Relaxed crystal structures

SiH4 (P21/c), relaxed in r2SCAN+rVV10:
{"group": "P2_1/c", "cell": {"a": 7.298, "b": 4.723, "c": 7.344, "beta": 104.6}, "sites": [["Si", "4e", 0.2512, 0.0666, 0.1505], ["H", "4e", 0.4175, 0.0523, 0.3152], ["H", "4e", 0.1984, 0.3667, 0.1055], ["H", "4e", 0.2984, 0.9306, 0.9861], ["H", "4e", 0.0895, 0.9161, 0.1954]]}
